Relaxed surfaces of ZnNiGe (P63/mmc)

Miller indices refer to the conventional cell with roughly a = 4.0 Å, c = 5.4 Å. A slab's termination, or an adsorbate's site, needn't be the most stable one. Unless it was free, the lattice is the bulk crystal's, which may come from another functional.

A (0001) slab (12 Ge, 12 Ni and 12 Zn atoms), relaxed in r2SCAN with the first 14 atoms held:
36
Lattice="4.1059 0 0 0 7.1116 0 0 0 30.5954" pbc="T T F"
Zn 0 0 12.528
Zn 2.053 3.556 12.528
Ge 2.053 1.185 13.913
Ni 0 2.371 13.913
Ge 0 4.741 13.913
Ni 2.053 5.926 13.913
Zn 0 0 15.298
Zn 2.053 3.556 15.298
Ni 2.053 1.185 16.682
Ge 0 2.371 16.682
Ni 0 4.741 16.682
Ge 2.053 5.926 16.682
Zn 0 0 18.067
Zn 2.053 3.556 18.067
Zn 0 2.26 7.1
Ge 2.053 3.615 7.637
Ge 0 6.958 7.664
Ni 2.053 1.241 8.44
Ni 0 4.63 8.412
Zn 2.053 5.93 9.107
Zn 0 2.328 9.637
Ni 2.053 3.592 10.079
Ni 0 7.037 10.099
Ge 2.053 1.101 10.824
Ge 0 4.746 10.838
Ge 0 2.455 19.771
Ge 2.053 5.921 19.757
Ni 2.053 3.631 20.496
Ni 0 7.075 20.516
Zn 2.053 1.228 20.959
Zn 0 4.738 21.489
Ni 0 2.315 22.155
Ni 2.053 6.038 22.184
Ge 2.053 3.709 22.931
Ge 0 7.052 22.958
Zn 2.053 1.296 23.495

A (0001) slab (6 Ge, 6 Ni and 6 Zn atoms), relaxed in r2SCAN with the first 6 atoms held:
18
Lattice="4.1059 0 0 -2.053 3.5558 0 0 0 29.2108" pbc="T T F"
Ni 2.053 1.185 12.528
Ge 0 2.371 12.528
Zn 0 0 13.913
Ge 2.053 1.185 15.298
Ni 0 2.371 15.298
Zn 0 0 16.682
Ge 0 2.371 6.74
Ni 2.053 1.185 7.456
Zn 0 0 8.099
Ni 0 2.371 9.17
Ge 2.053 1.185 9.839
Zn 0 0 11.081
Ni 2.053 1.185 17.671
Ge 0 2.371 18.364
Zn 0 0 19.441
Ni 0 2.371 20.942
Ge 2.053 1.185 21.349
Zn 0 0 22.06
